Relaxed structures from a DFT study of Ge on S's site in free-standing monolayer 1T-SnS2

They can include metastable forms and reference structures, such as a clean host or a free molecule. Learned potentials proposed many of the starting structures, and made any amorphous part.

A slab (GeS71Sn36, charge -1, net moment 1 μB), relaxed in r2SCAN+rVV10:
108
Lattice="21.931 0 0 -10.9655 18.9928 0 0 0 19" pbc="T T F"
S 9.14 1.055 7.945
S 12.788 1.055 7.943
S -3.655 10.555 7.942
S 0 10.555 7.942
S 3.656 10.554 7.942
S 7.314 10.551 7.948
S 14.619 10.551 7.948
S -5.48 13.716 7.943
S -1.828 13.718 7.929
S 1.827 13.717 7.928
S 5.48 13.713 7.941
S -3.652 16.882 7.943
S -0.001 16.883 7.929
S 3.649 16.88 7.939
S 1.883 1.03 8.018
S 20.041 1.021 8.007
S 5.497 1.055 7.989
S 16.431 1.055 7.984
S 7.303 4.221 7.978
S 10.966 4.224 7.951
S 14.63 4.221 7.976
S 0.005 4.279 8.02
S -1.833 7.397 7.986
S 1.834 7.398 7.987
S 5.48 7.379 7.977
S 9.135 7.384 7.959
S 12.797 7.384 7.958
S 16.455 7.377 7.976
S 10.966 10.556 7.957
S 9.143 13.726 7.974
S 12.789 13.728 7.976
S -7.303 16.872 7.987
S 7.301 16.868 7.982
S 3.646 4.216 8.053
S 18.296 4.21 8.056
S 10.966 16.906 8.055
Sn 7.314 -0.002 9.423
Sn 10.965 0 9.401
Sn 9.145 3.162 9.42
Sn 12.787 3.162 9.418
Sn 7.31 6.331 9.441
Sn 10.967 6.332 9.421
Sn 14.624 6.33 9.439
Sn -5.482 9.503 9.416
Sn -1.827 9.501 9.42
Sn 1.828 9.501 9.42
Sn 5.484 9.504 9.417
Sn 9.14 9.497 9.42
Sn 12.793 9.497 9.419
Sn -7.304 12.66 9.417
Sn -3.655 12.662 9.4
Sn 0 12.663 9.393
Sn 3.654 12.662 9.398
Sn 7.304 12.659 9.416
Sn 10.966 12.666 9.437
Sn -5.479 15.826 9.421
Sn -1.827 15.827 9.394
Sn 1.826 15.827 9.392
Sn 5.477 15.824 9.417
Sn 3.65 18.99 9.419
Sn 3.653 0.001 9.478
Sn 18.274 -0.001 9.471
Sn 16.428 3.149 9.479
Sn 1.868 3.189 9.533
Sn 5.505 3.151 9.482
Sn 20.068 3.175 9.542
Sn 0 6.33 9.479
Sn -3.65 6.354 9.482
Sn 3.654 6.357 9.482
Sn -9.115 15.822 9.483
Sn 9.114 15.819 9.478
Sn 10.956 18.96 9.537
S 7.369 2.107 10.907
S 10.966 2.107 10.879
S 14.563 2.106 10.904
S 5.509 5.291 10.926
S 9.151 5.278 10.89
S 12.782 5.278 10.888
S 16.424 5.289 10.924
S 10.967 8.442 10.885
S -3.681 8.494 10.904
S 0.001 8.487 10.898
S 3.682 8.495 10.905
S 7.319 8.453 10.888
S 14.614 8.451 10.887
S -5.479 11.609 10.876
S -1.827 11.623 10.869
S 1.828 11.623 10.868
S 5.48 11.609 10.876
S 9.134 11.597 10.886
S 12.798 11.596 10.886
S -7.278 14.724 10.904
S 7.278 14.724 10.902
S 10.964 14.745 10.923
S -3.641 14.764 10.87
S 0 14.772 10.858
S 3.641 14.764 10.867
S -5.444 17.916 10.9
S -1.813 17.929 10.871
S 1.814 17.929 10.869
S 5.443 17.914 10.894
S 3.79 2.08 10.98
S 18.135 2.072 10.979
S -1.864 5.411 10.981
S 1.869 5.408 10.979
S -9.04 17.84 10.98
S 9.034 17.836 10.978
Ge 0.008 2.114 11.072

A slab (GeS71Sn36, charge -1, net moment 1 μB), relaxed in r2SCAN+rVV10:
108
Lattice="21.931 0 0 -10.9655 18.9928 0 0 0 19" pbc="T T F"
S 1.872 1.035 7.817
S 5.49 1.049 7.849
S 9.144 1.054 7.843
S 3.698 4.247 7.816
S 7.321 4.222 7.839
S 0.007 4.275 7.809
S 5.488 7.398 7.843
S 9.146 7.392 7.845
S -3.654 10.553 7.84
S -0.003 10.558 7.837
S -5.482 13.718 7.841
S -1.826 13.718 7.833
S 1.83 13.718 7.848
S -3.653 16.876 7.835
S 0.003 16.883 7.844
S 20.004 0.995 7.876
S 12.794 1.051 7.871
S 16.427 1.052 7.926
S 10.982 4.22 7.853
S 14.655 4.21 7.906
S -1.844 7.394 7.864
S 1.827 7.399 7.85
S 12.808 7.382 7.863
S 16.465 7.362 7.888
S 3.658 10.558 7.851
S 7.316 10.566 7.86
S 10.969 10.567 7.865
S 14.621 10.552 7.851
S 5.479 13.718 7.879
S 12.78 13.744 7.891
S 9.144 13.751 7.911
S -7.314 16.866 7.866
S 3.651 16.878 7.879
S 7.297 16.864 7.929
S 18.335 4.179 7.999
S 10.958 16.954 8.005
Sn 1.862 3.188 9.174
Sn 10.964 -0.001 9.316
Sn 5.496 3.154 9.31
Sn 9.144 3.164 9.308
Sn 12.798 3.161 9.337
Sn -0.015 6.319 9.325
Sn 3.652 6.349 9.311
Sn 7.313 6.333 9.304
Sn 10.973 6.333 9.316
Sn -5.476 9.498 9.316
Sn -1.826 9.494 9.313
Sn 1.824 9.499 9.308
Sn 5.484 9.502 9.317
Sn 9.143 9.502 9.318
Sn 12.796 9.498 9.321
Sn -7.306 12.667 9.317
Sn -3.656 12.662 9.3
Sn -0.001 12.661 9.3
Sn 3.653 12.662 9.324
Sn 7.308 12.668 9.345
Sn -5.485 15.832 9.314
Sn -1.83 15.828 9.298
Sn 1.826 15.827 9.319
Sn -7.33 18.987 9.329
Sn -3.656 18.99 9.304
Sn 18.276 0 9.405
Sn 16.458 3.141 9.425
Sn -3.634 6.33 9.395
Sn 14.634 6.324 9.352
Sn 10.967 12.677 9.356
Sn -9.128 15.846 9.398
Sn 5.477 15.826 9.367
Sn 9.121 15.846 9.429
Sn 3.652 18.989 9.362
Sn -0.034 0.066 9.461
Sn -1.782 3.105 9.45
S 3.672 2.125 10.766
S 7.324 2.116 10.776
S 10.948 2.112 10.785
S 14.563 2.11 10.839
S 1.847 5.286 10.765
S 5.489 5.279 10.763
S 9.138 5.279 10.77
S 12.779 5.282 10.797
S 16.436 5.291 10.849
S 3.665 8.449 10.782
S 7.315 8.438 10.775
S 10.965 8.44 10.782
S -3.669 8.489 10.8
S 0.016 8.464 10.774
S 14.619 8.453 10.79
S -5.477 11.609 10.774
S -1.827 11.615 10.768
S 1.824 11.609 10.776
S 5.475 11.591 10.795
S 9.137 11.59 10.802
S 12.803 11.598 10.792
S -7.275 14.735 10.801
S 7.28 14.722 10.845
S -3.647 14.77 10.767
S -0.009 14.769 10.77
S 3.632 14.756 10.802
S -5.454 17.941 10.774
S -1.827 17.936 10.77
S 1.801 17.929 10.798
S 5.437 17.913 10.838
S 18.162 2.055 10.925
S -1.821 5.421 10.87
S 10.973 14.752 10.853
S -9.007 17.869 10.875
S 9.028 17.864 10.93
Ge 0.044 2.138 11.191

A slab (GeS71Sn36, charge -1, net moment 1 μB), relaxed in HSE06:
108
Lattice="21.9573 0 0 -10.9787 19.0156 0 0 0 19" pbc="T T F"
S 9.151 1.059 7.95
S 12.805 1.058 7.947
S -3.66 10.566 7.939
S 0.002 10.567 7.94
S 3.663 10.565 7.948
S 14.635 10.563 7.949
S -5.489 13.733 7.94
S -1.83 13.734 7.919
S 1.832 13.733 7.922
S 5.489 13.731 7.946
S -3.657 16.904 7.942
S 0 16.905 7.923
S 3.657 16.902 7.942
S 1.888 1.029 8.046
S 20.068 1.021 8.038
S 5.503 1.06 8.006
S 16.453 1.058 8
S 7.305 4.225 7.998
S 10.977 4.229 7.959
S 14.652 4.224 7.989
S 0.007 4.29 8.045
S -1.836 7.405 7.997
S 1.84 7.406 8.005
S 5.482 7.383 7.997
S 9.143 7.392 7.97
S 12.812 7.391 7.964
S 16.477 7.383 7.985
S 7.321 10.562 7.958
S 10.977 10.57 7.965
S 9.154 13.747 7.989
S 12.802 13.748 7.986
S -7.313 16.893 7.999
S 7.313 16.89 8
S 3.641 4.215 8.089
S 18.318 4.214 8.077
S 10.979 16.926 8.078
Sn 10.979 0 9.384
Sn 9.155 3.165 9.414
Sn 12.802 3.165 9.409
Sn 7.317 6.338 9.444
Sn 10.979 6.34 9.413
Sn 14.641 6.337 9.433
Sn -5.488 9.516 9.401
Sn -1.829 9.514 9.405
Sn 1.83 9.514 9.411
Sn 5.489 9.516 9.413
Sn 9.151 9.508 9.414
Sn 12.808 9.508 9.407
Sn -7.312 12.675 9.402
Sn -3.659 12.678 9.376
Sn 0 12.679 9.369
Sn 3.659 12.678 9.383
Sn 7.313 12.674 9.409
Sn 10.979 12.681 9.433
Sn -5.484 15.844 9.407
Sn -1.829 15.846 9.37
Sn 1.829 15.846 9.371
Sn 5.484 15.843 9.41
Sn -3.654 19.013 9.413
Sn 3.654 19.013 9.41
Sn 3.661 0 9.485
Sn 18.295 -0.002 9.481
Sn 5.511 3.152 9.496
Sn 16.447 3.151 9.486
Sn 20.092 3.188 9.545
Sn 0 6.34 9.482
Sn -3.653 6.366 9.483
Sn 3.655 6.366 9.496
Sn -9.122 15.838 9.485
Sn 9.122 15.838 9.487
Sn 10.976 18.975 9.545
Sn 1.868 3.192 9.559
S -5.483 11.624 10.843
S -1.829 11.641 10.832
S 1.827 11.642 10.837
S -3.641 14.78 10.833
S 0 14.79 10.819
S 3.641 14.781 10.837
S -1.813 17.947 10.838
S 1.813 17.948 10.838
S 7.385 2.104 10.891
S 10.98 2.107 10.853
S 14.574 2.106 10.885
S 5.519 5.299 10.918
S 9.165 5.284 10.87
S 12.797 5.285 10.865
S 16.441 5.299 10.907
S -3.686 8.513 10.879
S -0.002 8.507 10.876
S 3.685 8.514 10.89
S 7.329 8.465 10.87
S 10.982 8.453 10.86
S 14.632 8.464 10.86
S 5.484 11.625 10.852
S 9.145 11.61 10.865
S 12.816 11.609 10.86
S -7.279 14.736 10.881
S 7.28 14.737 10.885
S 10.98 14.758 10.908
S -5.443 17.93 10.878
S 5.442 17.932 10.877
S 3.805 2.073 10.981
S 18.152 2.072 10.973
S -1.869 5.429 10.971
S 1.868 5.43 10.981
S -9.042 17.852 10.973
S 9.04 17.854 10.974
Ge -0.005 2.111 11.081

A slab (GeS71Sn36, charge -2), relaxed in r2SCAN+rVV10:
108
Lattice="21.931 0 0 -10.9655 18.9928 0 0 0 19" pbc="T T F"
S 1.919 1.002 7.832
S 20.013 1.003 7.832
S 9.14 1.057 7.829
S 12.79 1.058 7.829
S 10.966 4.224 7.849
S 0 4.324 7.832
S -3.66 10.553 7.83
S -0.001 10.557 7.814
S 3.659 10.553 7.824
S 7.315 10.55 7.846
S -5.484 13.714 7.832
S -1.831 13.716 7.799
S 1.829 13.717 7.796
S 5.485 13.714 7.826
S -3.652 16.88 7.818
S -0.001 16.885 7.799
S 3.651 16.881 7.816
S 5.502 1.057 7.877
S 16.428 1.058 7.877
S 7.284 4.217 7.886
S 14.647 4.219 7.888
S -1.841 7.402 7.875
S 1.84 7.401 7.873
S 5.468 7.364 7.883
S 9.131 7.381 7.862
S 12.801 7.382 7.864
S 16.462 7.365 7.888
S 10.966 10.562 7.864
S 14.617 10.551 7.852
S 9.15 13.742 7.887
S 12.783 13.742 7.89
S -7.303 16.863 7.879
S 7.304 16.864 7.876
S 3.604 4.19 7.987
S 18.327 4.191 7.99
S 10.966 16.941 7.992
Sn 7.306 -0.001 9.307
Sn 10.965 0.002 9.279
Sn 14.624 -0.001 9.306
Sn 9.134 3.16 9.313
Sn 12.797 3.16 9.314
Sn 7.295 6.322 9.344
Sn 10.965 6.33 9.32
Sn 14.636 6.322 9.348
Sn -5.476 9.496 9.315
Sn -1.825 9.494 9.304
Sn 1.825 9.493 9.3
Sn 5.476 9.496 9.308
Sn 9.137 9.497 9.318
Sn 12.794 9.497 9.321
Sn -7.308 12.668 9.317
Sn -3.657 12.662 9.28
Sn 0 12.66 9.258
Sn 3.656 12.661 9.274
Sn 7.307 12.668 9.311
Sn 10.965 12.68 9.348
Sn -5.484 15.832 9.308
Sn -1.83 15.829 9.262
Sn 1.829 15.829 9.259
Sn 5.484 15.831 9.304
Sn 3.639 0.009 9.362
Sn 18.292 0.009 9.361
Sn 0 0.091 9.416
Sn -1.75 3.121 9.42
Sn 1.749 3.121 9.418
Sn 5.465 3.138 9.398
Sn 16.465 3.139 9.4
Sn -3.623 6.33 9.399
Sn 0 6.313 9.357
Sn 3.623 6.329 9.395
Sn -9.123 15.857 9.403
Sn 9.123 15.857 9.401
S -1.825 11.628 10.742
S 1.827 11.628 10.739
S -3.634 14.762 10.745
S 0.001 14.771 10.721
S 3.635 14.761 10.74
S -1.808 17.925 10.744
S 1.809 17.925 10.743
S 7.371 2.104 10.799
S 10.965 2.103 10.764
S 14.56 2.104 10.8
S 5.503 5.289 10.836
S 9.15 5.277 10.787
S 12.78 5.277 10.788
S 16.428 5.288 10.839
S 10.964 8.441 10.784
S -3.678 8.497 10.799
S 0.001 8.498 10.775
S 3.679 8.497 10.794
S 7.316 8.452 10.784
S 14.613 8.452 10.789
S -5.476 11.61 10.767
S 5.475 11.61 10.76
S 9.13 11.595 10.787
S 12.798 11.595 10.79
S -7.273 14.724 10.803
S 7.273 14.722 10.798
S 10.965 14.748 10.841
S -5.433 17.91 10.78
S 5.433 17.909 10.778
S 3.794 2.041 10.89
S 18.137 2.04 10.891
S -1.835 5.432 10.889
S 1.837 5.431 10.887
S -9.008 17.854 10.893
S 9.007 17.853 10.891
Ge 0.002 2.107 11.204

A slab (GeS71Sn36, charge -2), relaxed in HSE06:
108
Lattice="21.9573 0 0 -10.9787 19.0156 0 0 0 19" pbc="T T F"
S 1.936 0.994 7.825
S 20.022 0.996 7.823
S -0.001 4.346 7.822
S -0.001 10.576 7.846
S -1.833 13.734 7.838
S 1.83 13.734 7.834
S -0.001 16.905 7.839
S 3.65 16.898 7.849
S 5.519 1.056 7.903
S 9.155 1.058 7.868
S 12.802 1.059 7.867
S 16.438 1.058 7.9
S 7.295 4.221 7.922
S 10.979 4.229 7.89
S 14.662 4.223 7.923
S -1.847 7.421 7.897
S 1.845 7.42 7.894
S 5.475 7.374 7.917
S 9.143 7.391 7.901
S 12.816 7.391 7.904
S 16.482 7.376 7.923
S -3.666 10.569 7.866
S 3.665 10.569 7.858
S 7.324 10.563 7.884
S 10.98 10.573 7.903
S 14.635 10.563 7.891
S -5.489 13.728 7.87
S 5.489 13.728 7.861
S 9.16 13.757 7.922
S 12.8 13.757 7.926
S -7.304 16.876 7.905
S -3.651 16.897 7.855
S 7.306 16.877 7.899
S 3.613 4.197 8.005
S 18.343 4.199 8.006
S 10.98 16.955 8.008
Sn 10.979 0.001 9.304
Sn 9.145 3.163 9.337
Sn 12.812 3.163 9.338
Sn 10.979 6.338 9.345
Sn -5.482 9.508 9.338
Sn -1.826 9.508 9.319
Sn 1.827 9.508 9.315
Sn 5.482 9.508 9.329
Sn 9.148 9.508 9.342
Sn 12.809 9.508 9.347
Sn -7.315 12.684 9.341
Sn -3.66 12.677 9.304
Sn 0 12.676 9.281
Sn 3.66 12.677 9.296
Sn 7.315 12.684 9.332
Sn -5.487 15.849 9.328
Sn -1.83 15.847 9.287
Sn 1.831 15.847 9.282
Sn 5.488 15.85 9.32
Sn -3.661 19.013 9.327
Sn 3.662 19.013 9.323
Sn 3.647 0.007 9.366
Sn 18.311 0.008 9.361
Sn 0 0.093 9.379
Sn -1.75 3.123 9.38
Sn 1.749 3.123 9.381
Sn 5.473 3.137 9.413
Sn 16.485 3.137 9.412
Sn -3.624 6.341 9.411
Sn 0 6.324 9.358
Sn 3.623 6.34 9.407
Sn 7.302 6.329 9.364
Sn 14.655 6.329 9.369
Sn 10.979 12.697 9.369
Sn -9.129 15.877 9.417
Sn 9.129 15.878 9.412
S -1.826 11.642 10.749
S 1.829 11.642 10.744
S 0.002 14.789 10.731
S 3.64 14.779 10.747
S 7.379 2.104 10.805
S 10.979 2.106 10.774
S 14.579 2.103 10.803
S 5.503 5.292 10.833
S 9.159 5.283 10.794
S 12.797 5.282 10.796
S 16.454 5.291 10.836
S -3.68 8.508 10.802
S 0.001 8.511 10.77
S 3.681 8.509 10.796
S 7.323 8.461 10.79
S 10.977 8.451 10.794
S 14.633 8.461 10.797
S -5.482 11.623 10.775
S 5.483 11.624 10.766
S 9.142 11.611 10.793
S 12.813 11.611 10.798
S -7.281 14.743 10.808
S 7.28 14.743 10.8
S -3.639 14.78 10.754
S 10.978 14.773 10.838
S -5.437 17.93 10.78
S -1.811 17.947 10.753
S 1.813 17.946 10.751
S 5.438 17.929 10.774
S 3.796 2.036 10.877
S 18.161 2.035 10.875
S -1.83 5.441 10.873
S 1.831 5.441 10.872
S -9.013 17.88 10.879
S 9.013 17.881 10.875
Ge -0.001 2.111 11.178

A slab (GeS71Sn36), relaxed in r2SCAN+rVV10:
108
Lattice="21.931 0 0 -10.9655 18.9928 0 0 0 19" pbc="T T F"
S 19.793 0.97 7.734
S 1.947 1.099 7.65
S 3.868 4.347 7.735
S 0.046 4.3 7.823
S 5.486 1.052 7.947
S 10.953 16.779 7.926
S 9.135 1.056 8.026
S 7.379 4.234 7.964
S 10.994 4.216 8.044
S -1.856 7.386 8.006
S 1.842 7.434 7.951
S 5.532 7.441 7.972
S 9.169 7.393 8.017
S -3.657 10.549 8.016
S 10.975 10.541 8.024
S 14.63 10.532 8.023
S -0.012 10.571 8.002
S 3.669 10.574 8.02
S 7.325 10.569 8.034
S -5.483 13.717 8.007
S -1.837 13.724 8.024
S 1.82 13.724 8.04
S 9.13 13.718 8.043
S 12.789 13.704 8.01
S -7.329 16.867 7.986
S -3.667 16.878 8.01
S -0.014 16.885 8.045
S 12.775 1.046 8.068
S 16.386 1.053 8.086
S 14.657 4.206 8.1
S 16.472 7.341 8.077
S 12.819 7.369 8.052
S 5.471 13.716 8.06
S 3.632 16.877 8.071
S 7.274 16.851 8.09
S 18.385 4.139 8.238
Sn 21.831 0.15 8.712
Sn 1.989 3.347 8.922
Sn 5.522 3.184 9.355
Sn -0.006 6.326 9.404
Sn 3.68 6.402 9.381
Sn -7.332 18.989 9.386
Sn 10.954 -0.002 9.517
Sn 18.233 0.009 9.516
Sn 9.15 3.169 9.487
Sn 12.797 3.158 9.536
Sn 7.332 6.344 9.451
Sn 10.985 6.329 9.505
Sn -5.469 9.48 9.496
Sn -1.822 9.486 9.475
Sn 1.826 9.513 9.454
Sn 5.495 9.518 9.487
Sn 9.149 9.496 9.495
Sn 12.806 9.484 9.498
Sn -7.302 12.647 9.474
Sn 10.965 12.644 9.484
Sn -3.657 12.653 9.482
Sn -0.008 12.661 9.488
Sn 3.646 12.663 9.51
Sn 7.305 12.661 9.52
Sn -5.486 15.821 9.475
Sn -1.837 15.825 9.495
Sn 1.813 15.824 9.518
Sn 9.116 15.814 9.521
Sn 12.78 15.806 9.471
Sn -3.661 18.991 9.463
Sn 16.461 3.144 9.605
Sn -3.624 6.301 9.573
Sn 14.644 6.315 9.551
Sn 5.456 15.812 9.551
Sn 3.633 18.985 9.555
Sn -1.731 3.086 9.819
S 3.43 2.177 10.676
S 1.866 5.176 10.738
S 5.454 5.258 10.847
S 7.237 2.128 10.909
S 9.12 5.278 10.946
S 0.04 8.433 10.904
S 3.664 8.423 10.921
S 7.311 8.428 10.945
S -5.483 11.612 10.948
S -1.829 11.602 10.948
S 12.798 11.607 10.949
S -7.31 14.763 10.929
S 10.971 14.767 10.943
S -5.52 17.98 10.902
S 10.919 2.11 10.983
S 14.561 2.104 11.027
S 12.78 5.279 10.997
S 16.45 5.278 11.049
S -1.749 5.453 11.047
S 10.968 8.441 10.965
S -3.648 8.47 10.969
S 14.625 8.451 10.98
S 1.822 11.598 10.954
S 5.478 11.592 10.978
S 9.149 11.596 10.967
S 3.628 14.749 10.998
S 7.31 14.738 11.003
S -3.672 14.778 10.951
S -0.021 14.765 10.969
S -9.003 17.838 11.03
S -1.863 17.944 10.96
S 1.792 17.925 11
S 5.46 17.904 11.004
S 18.115 1.977 11.113
S 9.046 17.835 11.108
Ge 0.015 0.269 11.35

A slab (GeS71Sn36), relaxed in HSE06:
108
Lattice="21.9573 0 0 -10.9787 19.0156 0 0 0 19" pbc="T T F"
S 1.925 1.097 7.649
S 19.807 0.945 7.727
S 3.881 4.356 7.696
S 0.052 4.312 7.81
S 5.486 1.056 7.921
S 7.396 4.244 7.933
S 1.847 7.448 7.92
S 5.544 7.454 7.94
S 10.962 16.797 7.933
S 9.147 1.06 8
S 11.015 4.224 8.029
S -1.86 7.395 7.991
S 9.188 7.406 7.997
S 12.84 7.379 8.045
S 14.647 10.546 8.015
S -3.665 10.562 7.997
S -0.014 10.587 7.972
S 3.676 10.592 7.99
S 7.34 10.586 8.015
S 10.993 10.556 8.016
S -5.495 13.736 7.99
S -1.843 13.743 7.996
S 1.823 13.745 8.014
S 5.48 13.736 8.046
S 9.143 13.736 8.04
S 12.803 13.724 8.007
S -7.347 16.892 7.977
S -3.677 16.9 7.985
S -0.014 16.909 8.021
S 12.793 1.051 8.056
S 16.403 1.056 8.085
S 14.677 4.211 8.1
S 16.493 7.35 8.073
S 3.639 16.899 8.061
S 7.28 16.866 8.093
S 18.4 4.146 8.242
Sn 21.842 0.144 8.71
Sn 2.006 3.364 8.874
Sn 5.537 3.193 9.305
Sn 3.69 6.42 9.334
Sn 3.634 0.001 9.357
Sn 7.312 0.001 9.418
Sn 9.164 3.175 9.447
Sn -0.001 6.338 9.368
Sn 7.345 6.355 9.407
Sn -1.823 9.5 9.437
Sn 1.83 9.529 9.403
Sn 5.504 9.533 9.443
Sn -7.311 12.664 9.448
Sn -3.662 12.671 9.443
Sn -0.009 12.679 9.442
Sn -5.495 15.843 9.442
Sn 10.966 -0.001 9.479
Sn 18.251 0.006 9.501
Sn 12.813 3.163 9.513
Sn 11 6.338 9.478
Sn 14.663 6.324 9.535
Sn -5.474 9.494 9.47
Sn 9.162 9.509 9.465
Sn 12.824 9.496 9.477
Sn 3.65 12.68 9.469
Sn 7.313 12.676 9.493
Sn 10.979 12.659 9.465
Sn -1.841 15.847 9.451
Sn 1.813 15.845 9.481
Sn 5.46 15.829 9.531
Sn 9.122 15.828 9.511
Sn 12.794 15.826 9.458
Sn 3.635 19.008 9.534
Sn 16.477 3.147 9.595
Sn -3.627 6.313 9.555
Sn -1.743 3.098 9.812
S 3.442 2.193 10.615
S 1.885 5.196 10.68
S 7.247 2.134 10.848
S 5.464 5.267 10.782
S 0.047 8.452 10.846
S -5.525 18.008 10.849
S 10.927 2.113 10.934
S 9.129 5.285 10.893
S 3.671 8.441 10.859
S 7.319 8.438 10.89
S -3.648 8.49 10.926
S 10.98 8.451 10.923
S 14.646 8.465 10.943
S -5.485 11.63 10.902
S -1.828 11.621 10.89
S 1.823 11.613 10.893
S 5.481 11.603 10.926
S 9.158 11.607 10.926
S 12.816 11.622 10.912
S -7.312 14.782 10.889
S -3.674 14.8 10.896
S -0.025 14.784 10.911
S 10.984 14.782 10.913
S -1.869 17.967 10.901
S 14.571 2.104 10.994
S 12.793 5.286 10.959
S 16.47 5.288 11.018
S -1.744 5.475 11.01
S 7.311 14.746 10.969
S 3.625 14.763 10.95
S -9.008 17.858 10.998
S 1.787 17.945 10.952
S 5.459 17.922 10.971
S 18.127 1.972 11.087
S 9.044 17.84 11.086
Ge 0.009 0.242 11.351

A slab (GeS71Sn36, charge +2), relaxed in HSE06:
108
Lattice="21.9573 0 0 -10.9787 19.0156 0 0 0 19" pbc="T T F"
S 2.149 1.189 7.268
S 10.948 16.466 7.258
S -7.202 16.809 7.554
S 5.653 1.095 7.732
S 12.822 13.535 7.736
S 9.055 13.574 7.835
S 3.681 4.304 7.877
S -5.435 13.641 7.883
S -3.553 16.873 7.88
Sn -10.58 18.71 7.938
S 9.255 1.047 8.004
S 7.367 4.24 7.955
S 9.154 7.357 8.039
S 7.275 10.518 8.05
S 10.964 10.465 7.955
S 14.659 10.468 8.012
S 11.031 4.197 8.113
S 12.834 7.331 8.122
S 5.468 7.393 8.053
S -3.639 10.495 8.116
S 3.645 10.564 8.134
S -1.777 13.697 8.053
S 0.098 16.896 8.12
S 1.781 7.384 8.154
S -0.008 10.532 8.156
S 1.864 13.747 8.164
S 5.484 13.783 8.168
S 12.926 1.039 8.257
S 20.483 1.072 8.272
S -0.178 4.197 8.338
S -1.888 7.316 8.314
S 16.484 7.32 8.264
S 3.762 16.961 8.328
S 14.704 4.173 8.353
S 7.394 17.166 8.469
S 16.667 1.047 8.657
S 18.337 4.138 8.682
Sn -9.082 15.74 8.909
Sn -7.23 18.985 8.911
Sn 1.876 3.242 9.218
Sn 9.097 15.61 9.176
Sn -5.445 15.808 9.211
Sn 5.503 3.158 9.289
Sn 10.976 12.604 9.289
Sn 14.656 12.641 9.332
Sn -3.626 18.991 9.319
Sn 9.134 3.148 9.471
Sn 3.659 6.342 9.515
Sn 7.309 6.315 9.472
Sn 10.955 6.321 9.546
Sn 5.472 9.469 9.546
Sn 9.132 9.464 9.471
Sn 12.791 9.492 9.484
Sn 7.272 12.589 9.514
Sn -3.644 12.659 9.467
Sn -1.806 15.825 9.466
Sn -1.828 9.506 9.643
Sn 1.828 9.499 9.6
Sn 16.449 9.523 9.579
Sn 0.006 12.663 9.578
Sn 3.652 12.654 9.61
Sn 0.005 18.998 9.573
Sn 12.754 3.162 9.686
Sn 0.019 6.323 9.694
Sn 14.59 6.366 9.706
Sn 1.844 15.826 9.657
Sn 5.512 15.811 9.752
Sn 18.235 6.424 9.868
Sn 3.637 19.01 9.861
Sn 16.338 3.239 10.037
S -9.379 18.037 10.029
Sn 18.178 0.065 10.394
Ge -0.448 1.386 10.394
S 3.543 1.959 10.547
Sn 19.832 3.39 10.519
S 11.007 14.947 10.544
S -7.408 14.876 10.597
S -5.624 17.953 10.588
S 7.22 2.055 10.807
S 12.775 11.709 10.818
S -3.733 14.821 10.831
S 5.471 5.18 10.868
S 9.096 5.246 10.946
S 10.951 8.472 10.95
S 9.2 11.64 10.861
S -5.546 11.707 10.912
S -1.916 17.94 10.902
S 10.866 2.087 11.027
S 1.896 5.142 10.969
S 3.672 8.406 11.017
S 7.323 8.416 10.952
S 14.569 8.55 11.041
S 5.506 11.578 11.021
S -1.858 11.656 11.017
S 7.468 14.728 10.956
S -0.044 14.78 11.019
S 12.72 5.305 11.096
S 0.027 8.459 11.097
S 1.825 11.607 11.052
S 3.663 14.731 11.123
S 1.748 17.916 11.146
S -3.715 8.593 11.153
S 14.449 2.108 11.301
S 16.344 5.44 11.322
S 5.386 17.812 11.441
S 9.371 18.657 11.373
S -1.846 5.591 11.476
S 17.912 2.249 11.742
